Relaxed point defects in SrGa12O19 (P63/mmc)

Each is one defect in a periodic cell, named by the atoms that it adds and removes. Nearby atoms may have rearranged, and its site needn't be the most stable one. Unless it was free, the lattice is the bulk crystal's, which may come from another functional.

Zn in place of one Ga atom (Ga71O114Sr6Zn, charge +3), loosely relaxed in r2SCAN:
192
Lattice="8.6981 5.0218 0 0 10.0436 0 0 0 22.7789" pbc="T T T"
Ga 0.004 6.699 0.594
Ga 5.789 6.699 0.601
Ga 2.896 11.71 0.596
O 1.348 0.781 1.2
O 2.901 3.451 1.229
O 1.533 5.789 1.228
O 4.234 5.809 1.213
O 7.334 5.805 1.187
O 5.78 8.491 1.206
O 4.45 10.839 1.224
O 7.161 10.823 1.227
O 8.693 13.503 1.198
O 0.007 3.331 1.267
O 2.88 8.379 1.287
O 5.816 13.392 1.268
Ga 1.447 4.117 2.487
Ga 4.372 4.217 2.464
Ga 7.24 4.19 2.474
Ga 2.871 6.703 2.479
Ga 8.683 6.696 2.475
Ga 1.438 9.212 2.502
Ga 4.334 9.217 2.477
Ga 7.234 9.172 2.459
Ga 5.85 11.749 2.483
O 4.471 2.597 3.438
O 5.799 4.982 3.432
O 8.672 5.031 3.416
O 1.438 7.541 3.428
O 7.264 7.548 3.407
O 4.279 7.566 3.417
O 2.894 10.044 3.427
O 1.404 2.47 3.489
O 2.872 5.005 3.459
O 8.687 9.879 3.457
O 5.801 10.073 3.453
O 7.256 12.607 3.49
Ga 8.697 11.565 4.217
Ga 3.023 11.787 4.217
Ga 5.76 6.713 4.273
O 2.752 3.105 5.695
Sr 5.651 3.42 5.694
Ga 2.798 4.989 5.694
Zn 8.333 5.075 5.704
O 4.41 5.896 5.695
O 1.232 6.016 5.694
O 6.93 6.137 5.695
Sr 3.239 8.172 5.695
O 5.769 8.31 5.695
Sr 8.539 8.335 5.694
O 0.959 8.792 5.693
O 1.662 10.014 5.695
Ga 5.791 10.144 5.694
O 4.157 11.054 5.695
O 7.392 11.135 5.694
Ga 5.76 6.714 7.117
Ga 8.697 11.565 7.172
Ga 3.024 11.787 7.173
O 1.404 2.47 7.901
O 2.872 5.005 7.931
O 8.687 9.879 7.933
O 5.801 10.073 7.936
O 7.257 12.608 7.9
O 4.471 2.597 7.951
O 5.799 4.983 7.958
O 8.672 5.031 7.975
O 1.438 7.542 7.961
O 7.265 7.548 7.983
O 4.279 7.566 7.972
O 2.894 10.044 7.963
Ga 1.447 4.118 8.902
Ga 4.372 4.218 8.925
Ga 7.239 4.19 8.917
Ga 2.87 6.703 8.91
Ga 8.683 6.697 8.915
Ga 1.439 9.212 8.889
Ga 4.334 9.217 8.912
Ga 7.234 9.173 8.93
Ga 5.85 11.749 8.906
O 0.008 3.332 10.122
O 2.88 8.379 10.102
O 5.816 13.392 10.122
O 1.348 0.782 10.189
O 2.902 3.451 10.16
O 1.533 5.789 10.162
O 4.234 5.809 10.177
O 7.334 5.805 10.202
O 5.78 8.491 10.183
O 4.45 10.839 10.165
O 7.161 10.823 10.162
O 8.693 13.503 10.192
Ga 0.004 6.699 10.795
Ga 5.789 6.699 10.788
Ga 2.896 11.71 10.793
Ga 2.883 5.018 11.392
Ga 8.694 5.021 11.405
Ga 5.791 10.055 11.395
Ga 5.799 3.351 12.026
Ga 2.888 8.374 12.011
Ga 8.693 8.365 12.026
O 1.544 4.241 12.581
O 4.242 4.244 12.575
O 7.344 4.244 12.598
O 2.885 6.583 12.574
O 8.691 6.58 12.597
O 1.344 9.265 12.596
O 4.436 9.272 12.577
O 7.141 9.265 12.577
O 5.795 11.604 12.582
O 2.894 1.676 12.658
O 5.786 6.7 12.655
O 8.692 11.716 12.659
Ga 1.451 0.845 13.897
Ga 2.893 3.338 13.888
Ga 1.433 5.867 13.888
Ga 4.35 5.869 13.883
Ga 7.232 5.865 13.893
Ga 5.788 8.359 13.884
Ga 4.331 10.887 13.888
Ga 7.252 10.887 13.889
Ga 8.69 13.382 13.898
O 1.482 2.492 14.818
O 4.305 2.49 14.813
O 2.894 5.024 14.822
O 8.691 5.024 14.839
O 5.788 5.071 14.817
O 1.401 7.507 14.824
O 4.373 7.515 14.807
O 7.197 7.512 14.819
O 5.791 10.043 14.823
O 2.894 10.095 14.824
O 8.692 10.087 14.813
O 7.279 12.531 14.82
Ga 5.789 3.351 15.703
Ga 2.89 8.372 15.703
Ga 8.688 8.372 15.703
Sr 2.882 1.685 17.084
O 0.004 1.84 17.084
O 1.307 4.101 17.084
O 4.488 4.096 17.084
Ga 2.901 5.019 17.084
Sr 5.773 6.705 17.084
O 2.912 6.859 17.084
O 1.594 9.121 17.084
O 4.212 9.111 17.084
O 7.394 9.129 17.084
Ga 0.001 10.041 17.085
Ga 5.8 10.04 17.085
Sr 8.677 11.72 17.084
O 5.798 11.88 17.084
O 7.103 14.141 17.084
Ga 5.789 3.351 18.465
Ga 2.89 8.373 18.465
Ga 8.689 8.372 18.465
O 1.483 2.493 19.35
O 2.894 5.024 19.346
O 8.691 5.024 19.33
O 1.401 7.508 19.345
O 7.198 7.512 19.35
O 5.791 10.044 19.346
O 2.894 10.096 19.344
O 7.279 12.531 19.348
O 4.306 2.491 19.356
O 5.788 5.072 19.351
O 4.373 7.516 19.361
O 8.692 10.088 19.355
Ga 1.452 0.845 20.272
Ga 2.893 3.338 20.28
Ga 1.433 5.867 20.28
Ga 4.351 5.869 20.285
Ga 7.232 5.866 20.275
Ga 5.788 8.359 20.284
Ga 4.331 10.887 20.28
Ga 7.252 10.887 20.279
Ga 8.69 13.382 20.271
O 2.895 1.677 21.511
O 5.786 6.7 21.513
O 8.692 11.716 21.509
O 1.544 4.241 21.587
O 4.242 4.244 21.593
O 7.344 4.244 21.57
O 2.885 6.583 21.595
O 8.692 6.58 21.572
O 1.344 9.265 21.573
O 4.436 9.272 21.591
O 7.141 9.265 21.591
O 5.796 11.604 21.587
Ga 5.799 3.351 22.142
Ga 8.693 8.365 22.142
Ga 2.888 8.374 22.157
Ga 2.883 5.018 22.776
Ga 8.694 5.021 22.764
Ga 5.791 10.055 22.773

Zn in place of one Ga atom (Ga71O114Sr6Zn, atomic moments summing to 0.9 μB), loosely relaxed in r2SCAN:
192
Lattice="8.6981 5.0218 0 0 10.0436 0 0 0 22.7789" pbc="T T T"
Ga 5.795 6.696 0.61
Ga 2.903 11.718 0.609
Ga 8.697 11.711 0.61
O 2.906 3.461 1.194
O 1.547 5.796 1.198
O 4.247 5.802 1.196
O 7.342 5.803 1.175
O 0.002 8.474 1.174
O 5.795 8.482 1.197
O 1.359 10.822 1.175
O 4.45 10.824 1.198
O 7.151 10.814 1.195
O 5.8 13.39 1.25
O -0.001 3.344 1.251
O 2.897 8.368 1.252
Ga 0.001 1.681 2.479
Ga 1.441 4.173 2.489
Ga 4.363 4.178 2.492
Ga 2.897 6.706 2.49
Ga 1.458 9.2 2.482
Ga 4.337 9.2 2.49
Ga 7.26 9.196 2.493
Ga 5.802 11.729 2.489
Ga 7.241 14.221 2.479
O 1.419 2.525 3.406
O 0.002 4.963 3.428
O 2.899 5.019 3.429
O 5.802 4.975 3.419
O 1.491 7.557 3.425
O 4.306 7.555 3.419
O 7.289 7.551 3.421
O 0 10.041 3.368
O 2.898 9.992 3.426
O 5.799 10.042 3.43
O 4.397 12.579 3.426
O 7.219 12.571 3.407
Ga 0.007 6.681 4.314
Ga 5.788 6.7 4.316
Ga 2.912 11.716 4.314
O 1.598 0.992 5.694
O 2.872 3.184 5.693
Sr 0.025 3.264 5.694
Ga 2.889 5.02 5.691
Zn 8.677 5.03 5.703
O 1.311 5.946 5.693
O 4.47 5.941 5.693
O 7.039 5.977 5.694
O 5.775 8.223 5.693
Sr 2.906 8.367 5.694
Ga 5.794 10.052 5.691
O 4.206 10.961 5.693
O 7.376 10.986 5.693
O 8.632 13.181 5.694
Sr 5.871 13.409 5.694
Ga 0.007 6.681 7.074
Ga 5.787 6.701 7.071
Ga 2.913 11.716 7.073
O 1.419 2.525 7.981
O 0.002 4.963 7.959
O 2.899 5.019 7.958
O 5.802 4.976 7.968
O 1.491 7.558 7.962
O 4.306 7.556 7.968
O 7.29 7.551 7.966
O 0 10.042 8.019
O 2.899 9.993 7.961
O 5.799 10.043 7.957
O 4.398 12.58 7.961
O 7.219 12.571 7.981
Ga 0.001 1.682 8.909
Ga 1.441 4.173 8.898
Ga 4.363 4.178 8.895
Ga 2.897 6.707 8.898
Ga 1.459 9.2 8.906
Ga 4.338 9.2 8.897
Ga 7.26 9.196 8.894
Ga 5.802 11.729 8.898
Ga 7.241 14.221 8.909
O 0 3.344 10.136
O 2.898 8.369 10.135
O 5.8 13.391 10.137
O 2.906 3.462 10.192
O 1.547 5.796 10.189
O 4.247 5.802 10.191
O 7.342 5.803 10.212
O 0.002 8.475 10.212
O 5.795 8.482 10.189
O 1.359 10.822 10.212
O 4.45 10.824 10.189
O 7.151 10.815 10.192
Ga 5.794 6.696 10.777
Ga 2.903 11.719 10.777
Ga 8.697 11.711 10.777
Ga 2.9 5.019 11.392
Ga 0.001 10.041 11.4
Ga 5.799 10.04 11.391
Ga -0.001 3.343 12.021
Ga 2.897 8.368 12.02
Ga 5.8 13.39 12.021
O 0 1.556 12.601
O 1.55 4.238 12.592
O 4.25 4.242 12.593
O 2.897 6.578 12.591
O 1.35 9.261 12.602
O 4.447 9.263 12.591
O 7.147 9.259 12.592
O 5.8 11.599 12.591
O 7.348 14.283 12.601
O 5.794 6.695 12.656
O 2.903 11.717 12.657
O 8.697 11.71 12.656
Ga 2.899 3.332 13.889
Ga 1.437 5.862 13.888
Ga 4.359 5.864 13.888
Ga 7.236 5.863 13.892
Ga 5.797 8.354 13.888
Ga 1.46 10.885 13.893
Ga 4.337 10.885 13.887
Ga 7.259 10.884 13.888
Ga 8.697 13.375 13.893
O 1.49 2.486 14.819
O 2.898 5.019 14.823
O 5.796 5.065 14.818
O 1.409 7.505 14.819
O 4.384 7.509 14.814
O 7.207 7.508 14.818
O -0.001 10.041 14.829
O 5.798 10.041 14.822
O 2.9 10.086 14.817
O 8.697 10.082 14.812
O 4.312 12.531 14.814
O 7.286 12.527 14.818
Ga 2.898 8.367 15.721
Ga 8.697 8.367 15.721
Ga 5.798 13.389 15.721
O 1.309 4.107 17.083
O 4.485 4.099 17.083
Ga 2.898 5.019 17.083
Sr -0.001 6.687 17.082
Sr 5.795 6.693 17.082
O 2.901 6.852 17.083
O 8.696 6.853 17.083
O 1.589 9.124 17.083
O 4.212 9.122 17.083
O 7.387 9.127 17.083
Ga 5.798 10.041 17.083
Sr 2.903 11.714 17.082
O 5.794 11.874 17.083
O 7.109 14.146 17.083
Ga 8.697 15.063 17.084
Ga -0.001 3.345 18.444
Ga 2.898 8.367 18.444
Ga 5.798 13.389 18.444
O 1.49 2.486 19.346
O 2.898 5.019 19.342
O 5.797 5.065 19.348
O 1.41 7.505 19.347
O 7.207 7.508 19.347
O -0.001 10.041 19.336
O 5.798 10.041 19.343
O 2.9 10.087 19.348
O 7.287 12.527 19.347
O 4.384 7.509 19.351
O 8.697 10.082 19.353
O 4.313 12.531 19.352
Ga 2.899 3.332 20.277
Ga 1.437 5.862 20.277
Ga 4.359 5.864 20.277
Ga 7.236 5.863 20.273
Ga -0.001 8.354 20.273
Ga 5.797 8.354 20.277
Ga 1.46 10.885 20.272
Ga 4.338 10.886 20.278
Ga 7.259 10.884 20.278
O -0.001 6.688 21.509
O 5.794 6.695 21.509
O 2.903 11.717 21.509
O 0 1.556 21.565
O 1.55 4.238 21.574
O 4.25 4.242 21.573
O 2.897 6.578 21.575
O 1.35 9.261 21.564
O 4.448 9.263 21.575
O 7.146 9.259 21.573
O 5.8 11.599 21.575
O 7.348 14.283 21.564
Ga -0.001 3.343 22.144
Ga 2.897 8.368 22.146
Ga 5.8 13.39 22.144
Ga 2.9 5.019 22.774
Ga 0.001 10.04 22.766
Ga 5.799 10.04 22.774

Zn in place of one Ga atom (Ga71O114Sr6Zn, charge +2, atomic moments summing to 0.9 μB), loosely relaxed in r2SCAN:
192
Lattice="8.6981 5.0218 0 0 10.0436 0 0 0 22.7789" pbc="T T T"
Ga 5.784 6.69 0.602
Ga 2.9 11.704 0.598
Ga 8.696 11.711 0.591
O 2.9 3.451 1.215
O 1.529 5.784 1.231
O 4.228 5.801 1.214
O 7.328 5.799 1.178
O 5.779 8.482 1.215
O 1.356 10.818 1.185
O 4.454 10.827 1.224
O 7.158 10.812 1.234
O 8.691 13.483 1.19
O 8.696 8.344 1.256
O 2.873 8.362 1.284
O 5.814 13.378 1.261
Ga 4.359 4.198 2.445
Ga 1.441 4.121 2.463
Ga 7.238 4.18 2.478
Ga 2.855 6.708 2.489
Ga 8.688 6.683 2.469
Ga 7.232 9.146 2.458
Ga 1.446 9.202 2.506
Ga 4.327 9.211 2.481
Ga 5.845 11.741 2.478
O 1.419 2.483 3.437
O 4.441 2.569 3.418
O 5.777 4.959 3.421
O 8.677 5.012 3.358
O 7.268 7.526 3.421
O 4.286 7.553 3.416
O 2.905 10.009 3.44
O 2.862 5.008 3.451
O 1.443 7.552 3.477
O 8.683 9.867 3.452
O 5.807 10.06 3.455
O 7.24 12.598 3.496
Ga 8.681 11.556 4.21
Ga 2.988 11.755 4.233
Ga 5.759 6.677 4.277
O 1.273 9.742 5.544
O 1.464 1.038 5.621
Sr 5.553 3.403 5.648
Ga 2.786 5.019 5.629
Ga 5.799 10.11 5.633
O 2.839 3.172 5.687
O 4.374 5.933 5.687
O 6.913 6.003 5.685
O 1.23 6.061 5.687
Sr 3.154 8.209 5.682
Sr 8.545 8.248 5.665
O 5.77 8.278 5.687
O 4.186 11.026 5.683
O 7.394 11.099 5.691
Zn 8.23 4.957 6.252
Ga 5.743 6.689 7.091
Ga 2.998 11.758 7.125
Ga 8.682 11.536 7.166
O 1.414 2.455 7.94
O 4.45 2.569 7.946
O 2.865 5.005 7.936
O 1.436 7.56 7.901
O 8.684 9.852 7.925
O 2.878 9.995 7.905
O 5.807 10.054 7.928
O 7.258 12.627 7.883
O 5.812 4.959 7.968
O 7.282 7.499 7.967
O 4.278 7.555 7.959
O 8.674 15.039 8.089
Ga 1.45 4.113 8.901
Ga 4.354 4.201 8.908
Ga 2.856 6.694 8.884
Ga 7.224 9.141 8.908
Ga 1.479 9.175 8.927
Ga 4.326 9.217 8.882
Ga 5.844 11.729 8.881
Ga 8.694 6.711 8.981
Ga 7.202 14.198 9.013
O 0.002 3.33 10.133
O 1.529 5.786 10.148
O 2.884 8.356 10.101
O 4.444 10.819 10.147
O 7.155 10.817 10.14
O 5.799 13.361 10.134
O 2.9 3.445 10.161
O 4.236 5.795 10.165
O 7.333 5.795 10.224
O 5.781 8.477 10.163
O 1.355 10.805 10.196
O 8.696 13.483 10.205
Ga 5.778 6.694 10.791
Ga 2.906 11.706 10.791
Ga 8.696 11.698 10.801
Ga 2.887 5.017 11.389
Ga 0.004 10.031 11.427
Ga 5.789 10.043 11.382
Ga 2.891 8.363 12.021
Ga 8.693 8.36 12.044
Ga 5.795 13.385 12.048
O 1.547 4.234 12.569
O 4.241 4.24 12.566
O 2.885 6.574 12.564
O 8.696 6.572 12.595
O 1.349 9.253 12.594
O 4.439 9.262 12.56
O 7.137 9.258 12.56
O 5.796 11.591 12.568
O 7.344 14.277 12.595
O 5.785 6.693 12.651
O 2.897 11.711 12.651
O 8.69 11.703 12.657
Ga 2.895 3.331 13.89
Ga 1.432 5.859 13.893
Ga 4.352 5.861 13.889
Ga 7.232 5.859 13.907
Ga 5.789 8.351 13.886
Ga 1.455 10.881 13.913
Ga 4.331 10.879 13.889
Ga 7.252 10.878 13.89
Ga 8.693 13.373 13.914
O 1.483 2.489 14.814
O 2.893 5.016 14.805
O 5.787 5.057 14.811
O 1.407 7.5 14.817
O 4.371 7.51 14.799
O 7.203 7.511 14.808
O 5.79 10.035 14.803
O 2.898 10.08 14.815
O 8.691 10.07 14.8
O 4.313 12.53 14.798
O 7.274 12.522 14.813
O 8.692 15.06 14.826
Ga 2.894 8.363 15.727
Ga 8.691 8.364 15.726
Ga 5.791 13.385 15.726
Sr 2.895 1.671 17.082
O 1.302 4.103 17.087
O 4.476 4.091 17.087
Ga 2.891 5.016 17.114
Sr 5.783 6.693 17.081
O 2.903 6.847 17.088
O 8.691 6.851 17.088
O 1.584 9.119 17.088
O 4.209 9.112 17.087
O 7.382 9.125 17.087
Ga 5.79 10.037 17.115
Sr 8.686 11.705 17.081
O 5.788 11.869 17.087
O 7.102 14.14 17.088
Ga 8.69 15.059 17.132
Ga 2.892 8.364 18.446
Ga 8.691 8.363 18.445
Ga 5.793 13.387 18.445
O 8.692 15.06 19.334
O 1.482 2.487 19.359
O 2.894 5.016 19.355
O 5.79 5.06 19.36
O 1.405 7.503 19.354
O 4.372 7.51 19.368
O 7.203 7.509 19.362
O 5.79 10.036 19.355
O 2.895 10.083 19.357
O 8.691 10.071 19.367
O 4.313 12.531 19.367
O 7.278 12.525 19.357
Ga 2.896 3.328 20.279
Ga 1.43 5.861 20.275
Ga 4.355 5.862 20.281
Ga 7.231 5.86 20.273
Ga 5.789 8.349 20.282
Ga 1.456 10.882 20.271
Ga 4.329 10.883 20.279
Ga 7.254 10.881 20.277
Ga 8.693 13.372 20.27
O 5.783 6.694 21.519
O 2.901 11.715 21.516
O 8.691 11.703 21.512
O 1.546 4.234 21.592
O 4.244 4.241 21.596
O 2.884 6.577 21.595
O 8.693 6.568 21.572
O 1.342 9.257 21.575
O 4.437 9.263 21.6
O 7.138 9.257 21.598
O 5.799 11.595 21.592
O 7.347 14.281 21.571
Ga 8.693 8.356 22.129
Ga 5.801 13.389 22.133
Ga 2.886 8.367 22.153
Ga 2.885 5.021 22.769
Ga 5.79 10.045 22.773
Ga 8.695 15.053 22.767

One interstitial Au atom (AuGa72O114Sr6, charge +3), loosely relaxed in r2SCAN:
193
Lattice="8.6981 5.0218 0 0 10.0436 0 0 0 22.7789" pbc="T T T"
Ga 2.904 5.018 0
Au 2.905 10.04 -0.001
Ga 8.582 5.061 0.067
Ga 5.734 6.737 0.568
Ga 0.015 6.772 0.588
O 4.384 10.812 1.105
O 7.23 5.823 1.243
O 1.546 5.887 1.198
O 4.205 5.868 1.212
O 5.785 8.512 1.181
O 7.143 10.894 1.173
O 5.77 3.355 1.296
O 2.846 3.562 1.273
O 8.661 8.437 1.309
O 8.651 13.552 1.257
O 1.121 0.886 1.383
O 2.844 8.577 1.407
Ga 2.785 1.817 1.993
Ga 1.385 4.315 2.509
Ga 4.323 4.282 2.501
Ga 2.862 6.76 2.528
Ga 7.234 9.251 2.503
Ga 5.873 11.792 2.497
Ga 7.181 4.235 2.563
Ga 8.574 6.754 2.578
Ga 1.35 9.24 2.618
Ga 4.348 9.217 2.56
O 4.228 2.479 3.24
O 2.863 10.283 3.299
O 1.49 2.56 3.36
O 5.773 10.121 3.366
O 5.729 4.994 3.494
O 2.865 5.09 3.475
O 1.481 7.612 3.504
O 4.264 7.613 3.478
O 7.236 7.631 3.494
O 8.652 10.062 3.453
O 7.17 12.64 3.509
O 8.612 5.068 3.551
Ga 5.753 6.732 4.402
Ga 8.67 11.756 4.406
Ga 2.89 1.722 4.589
O 1.271 5.927 5.733
O 4.442 6.017 5.741
O 7.07 5.955 5.738
O 5.789 8.253 5.75
O 1.559 0.965 5.759
O 2.986 3.226 5.754
Sr 5.834 3.398 5.798
Ga 8.671 5.048 5.804
Ga 2.883 5.057 5.785
Sr 2.901 8.326 5.818
Sr 8.612 8.442 5.775
O 4.193 10.947 5.76
O 7.355 10.985 5.751
O 8.697 13.252 5.751
Ga 5.788 10.069 5.976
Ga 5.792 6.711 7.107
Ga 8.691 11.728 7.109
Ga 2.898 1.678 7.183
O 1.401 2.557 7.977
O 2.897 5.029 7.958
O 5.791 4.977 7.976
O 8.695 5.031 7.952
O 1.498 7.557 7.98
O 4.311 7.569 8.002
O 7.288 7.573 7.984
O 2.899 9.991 7.998
O 8.684 10.007 7.994
O 5.793 10.054 7.994
O 4.398 12.574 8.007
O 7.201 12.587 7.994
Ga 1.434 4.192 8.914
Ga 4.357 4.185 8.915
Ga 7.232 4.189 8.913
Ga 2.902 6.71 8.921
Ga 8.696 6.718 8.907
Ga 1.453 9.196 8.913
Ga 7.267 9.199 8.948
Ga 4.328 9.197 8.956
Ga 5.808 11.749 8.957
O 0.003 3.349 10.149
O 1.348 0.785 10.177
O 5.801 3.356 10.154
O 2.899 3.468 10.187
O 1.555 5.801 10.189
O 4.248 5.8 10.19
O 7.35 5.802 10.181
O 2.896 8.368 10.152
O 0.003 8.489 10.182
O 5.803 8.49 10.203
O 4.453 10.818 10.205
O 7.144 10.823 10.203
Ga 2.899 1.677 10.755
Ga 0.004 6.697 10.751
Ga 5.799 6.693 10.757
Ga 0.004 0.001 11.373
Ga 2.903 5.02 11.39
Ga 5.801 10.039 11.409
Ga 0.006 3.346 12.025
Ga 2.906 8.362 12.024
Ga 5.801 13.387 12.029
O 0.003 1.55 12.579
O 1.558 4.239 12.59
O 4.251 4.238 12.591
O 2.908 6.572 12.594
O 0.005 6.683 12.626
O 5.804 6.688 12.633
O 1.353 9.265 12.576
O 4.457 9.254 12.603
O 7.154 9.259 12.6
O 5.804 11.595 12.599
O 2.91 11.715 12.628
O 7.36 14.282 12.579
Ga 7.238 5.862 13.838
Ga 1.478 10.885 13.826
Ga 8.697 13.357 13.824
Ga 2.905 3.328 13.857
Ga 4.373 5.847 13.866
Ga 1.447 5.855 13.862
Ga 5.809 8.342 13.873
Ga 4.351 10.886 13.867
Ga 7.272 10.872 13.868
O 1.498 2.47 14.778
O 2.909 5.01 14.824
O 0.016 5.06 14.804
O 5.819 5.053 14.788
O 1.409 7.508 14.772
O 4.406 7.483 14.804
O 7.217 7.488 14.798
O 0.014 10.029 14.791
O 5.809 10.029 14.826
O 2.906 10.091 14.784
O 4.309 12.526 14.799
O 7.306 12.517 14.788
Ga 2.907 8.361 15.597
Ga 0.016 3.326 15.673
Ga 5.815 13.374 15.671
Ga 0.02 10.012 16.818
Sr 2.909 1.712 16.963
O 0.024 1.785 17.033
O 1.364 4.025 17.037
O 4.534 4.105 17.045
Ga 2.925 4.98 16.97
Sr 5.892 6.615 17.005
O 2.83 6.811 17.023
O 1.611 9.126 17.023
O 4.246 9.078 17.019
O 7.435 9.102 17.043
Ga 5.835 10.011 16.975
Sr 8.675 11.66 16.983
O 5.813 11.851 17.028
O 7.147 14.123 17.032
Ga 2.921 8.314 18.19
Ga 0.055 3.307 18.378
Ga 5.837 13.345 18.375
O 5.894 9.989 19.227
O 1.545 2.425 19.301
O 2.944 4.947 19.309
O 0.079 5.042 19.286
O 5.854 4.995 19.328
O 7.271 7.427 19.287
O 4.328 12.467 19.276
O 7.337 12.462 19.271
O 4.319 7.476 19.419
O 0.036 9.959 19.413
O 1.582 7.555 19.538
O 2.944 9.797 19.482
Ga 2.947 3.278 20.25
Ga 5.931 8.304 20.202
Ga 4.457 10.838 20.163
Ga 7.326 10.823 20.217
Ga 1.459 10.865 20.221
Ga 4.422 5.721 20.272
Ga 1.488 5.752 20.278
Ga 7.271 5.807 20.279
Ga 8.635 13.308 20.281
Ga 3.021 8.221 20.788
O 4.686 9.149 21.397
O 2.964 11.504 21.374
O 2.963 6.477 21.509
O 5.846 6.62 21.472
O 0.039 6.68 21.484
O 7.277 9.234 21.537
O 5.854 11.549 21.522
O 0.024 1.525 21.599
O 4.262 4.149 21.583
O 1.603 4.168 21.569
O 7.363 14.207 21.606
O 1.424 9.268 21.675
Ga 0.074 3.299 22.213
Ga 5.791 13.309 22.191
Ga 5.924 9.996 22.712

One interstitial Au atom (AuGa72O114Sr6, charge +1), loosely relaxed in r2SCAN:
193
Lattice="8.6981 5.0218 0 0 10.0436 0 0 0 22.7789" pbc="T T T"
Ga 2.912 5.017 0.019
Ga 8.498 5.147 0.037
Ga 5.817 10.049 0.018
Au 2.272 8.743 0.105
Ga 0.023 6.744 0.642
Ga 5.702 6.762 0.618
Ga 2.877 11.688 0.642
O 1.254 0.845 1.248
O 2.882 3.442 1.203
O 4.293 5.688 1.206
O 1.563 5.817 1.198
O 5.928 8.518 1.206
O 4.45 10.817 1.197
O 7.167 10.863 1.203
O 8.601 13.571 1.247
O 0.022 3.379 1.291
O 7.253 5.866 1.255
O 5.791 13.371 1.29
O 3.409 8.084 1.485
Ga 1.445 4.187 2.506
Ga 4.357 4.159 2.508
Ga 7.186 4.197 2.549
Ga 8.664 6.758 2.55
Ga 7.284 9.228 2.509
Ga 5.801 11.734 2.504
Ga 2.952 6.687 2.65
Ga 4.392 9.177 2.649
Ga 1.354 9.271 2.713
O 0.015 5.003 3.44
O 1.462 7.568 3.422
O 2.884 10.028 3.421
O 4.38 12.566 3.439
O 1.401 2.556 3.47
O 2.903 4.999 3.469
O 5.769 4.972 3.488
O 8.611 5.081 3.512
O 7.285 7.599 3.488
O 5.828 10.066 3.468
O 7.193 12.587 3.469
O 4.324 7.555 3.662
Ga 2.894 1.698 4.362
Ga 5.833 6.686 4.414
Ga 8.681 11.721 4.363
O 2.912 3.186 5.727
Sr 5.788 3.364 5.702
O 1.335 5.962 5.713
O 0.021 8.218 5.722
Sr 8.686 8.382 5.704
O 1.598 10.947 5.721
O 4.208 10.939 5.712
O 7.401 10.961 5.727
Ga 0.003 0.005 5.832
Ga 2.908 5.02 5.778
O 4.515 5.895 5.775
O 7.119 5.942 5.757
O 5.856 8.219 5.777
Sr 2.916 8.367 5.78
Ga 5.811 10.048 5.779
Ga 0.008 6.7 7.073
Ga 5.806 6.698 7.107
Ga 2.905 11.717 7.073
O 1.42 2.531 7.981
O 0.01 4.981 7.978
O 2.903 5.022 7.97
O 5.811 4.983 8.008
O 1.494 7.557 7.987
O 4.312 7.56 7.993
O 7.293 7.552 8.008
O 0.009 10.045 7.966
O 2.907 10.003 7.988
O 5.806 10.05 7.971
O 4.395 12.576 7.977
O 7.222 12.581 7.982
Ga 0.011 1.693 8.91
Ga 1.442 4.176 8.901
Ga 4.367 4.175 8.902
Ga 2.903 6.709 8.909
Ga 1.473 9.2 8.91
Ga 4.344 9.205 8.91
Ga 7.271 9.205 8.903
Ga 5.807 11.738 8.9
Ga 7.243 14.219 8.911
O 0.012 3.354 10.144
O 2.902 8.374 10.144
O 5.805 13.388 10.144
O 1.354 0.78 10.195
O 2.908 3.467 10.194
O 1.557 5.803 10.196
O 4.252 5.804 10.198
O 7.359 5.801 10.202
O 0.007 8.49 10.196
O 5.803 8.49 10.198
O 4.456 10.825 10.196
O 7.154 10.823 10.193
Ga 2.905 1.677 10.755
Ga 0.005 6.697 10.755
Ga 5.804 6.698 10.756
Ga 0.006 0.003 11.389
Ga 2.905 5.025 11.386
Ga 5.804 10.046 11.386
Ga 0.005 3.352 12.013
Ga 2.903 8.373 12.01
Ga 5.802 13.393 12.013
O 0.004 1.563 12.593
O 2.904 1.679 12.64
O 1.556 4.246 12.591
O 4.255 4.246 12.592
O 7.352 4.246 12.593
O 2.905 6.585 12.596
O 0.003 6.698 12.64
O 5.802 6.699 12.644
O 1.354 9.268 12.594
O 4.452 9.265 12.595
O 7.153 9.267 12.592
O 5.803 11.604 12.592
Ga 1.459 0.852 13.865
Ga 2.903 3.343 13.867
Ga 1.443 5.862 13.867
Ga 4.363 5.863 13.872
Ga 7.241 5.868 13.867
Ga 5.805 8.363 13.87
Ga 4.347 10.892 13.867
Ga 7.259 10.886 13.868
Ga 8.694 13.384 13.864
O 0.004 0.003 14.818
O 1.498 2.491 14.804
O 4.308 2.49 14.805
O 2.903 5.027 14.819
O 0.003 5.075 14.805
O 5.804 5.076 14.808
O 1.402 7.51 14.799
O 4.402 7.507 14.812
O 7.208 7.51 14.808
O 5.8 10.046 14.819
O 2.9 10.104 14.8
O 7.294 12.53 14.804
Ga 2.9 8.374 15.608
Ga 0.003 3.351 15.685
Ga 5.802 3.351 15.685
Sr 2.907 1.753 16.985
O 7.109 4.112 17.048
Sr 5.864 6.667 17.003
O 2.872 6.855 17.048
O 8.695 6.865 17.049
O 1.581 9.144 17.045
O 4.209 9.154 17.047
Sr 8.64 11.682 16.985
O 1.324 4.091 17.053
O 4.489 4.091 17.057
Ga 2.905 5.015 17.114
Ga 8.687 5.037 17.062
O 7.408 9.148 17.057
Ga 5.814 10.052 17.114
O 5.82 11.885 17.054
Ga 2.89 8.384 18.212
Ga 0.023 3.361 18.404
Ga 5.806 13.38 18.403
O 1.516 2.461 19.299
O 2.912 4.973 19.27
O 8.677 5.044 19.287
O 0.04 5.107 19.3
O 5.812 5.077 19.278
O 7.215 7.508 19.278
O 5.855 10.07 19.27
O 4.304 12.492 19.301
O 7.333 12.537 19.299
O 4.333 7.55 19.419
O 1.598 7.615 19.554
O 2.91 9.888 19.554
Ga 1.407 0.893 20.292
Ga 2.91 3.302 20.277
Ga 4.403 5.747 20.272
Ga 1.46 5.802 20.294
Ga 7.224 5.883 20.255
Ga 5.93 8.393 20.272
Ga 4.411 10.912 20.293
Ga 7.301 10.91 20.275
Ga 8.638 13.416 20.291
Ga 3.12 8.25 20.751
O 2.98 6.424 21.447
O 4.632 9.286 21.447
O 0.026 6.731 21.507
O 5.789 6.711 21.484
O 7.217 9.323 21.55
O 1.052 9.447 21.504
O 2.89 11.692 21.507
O 1.562 4.219 21.56
O 4.241 4.169 21.551
O 7.242 4.282 21.562
O 8.619 6.668 21.562
O 5.834 11.617 21.56
Ga 0.01 3.394 22.205
Ga 5.774 13.374 22.205
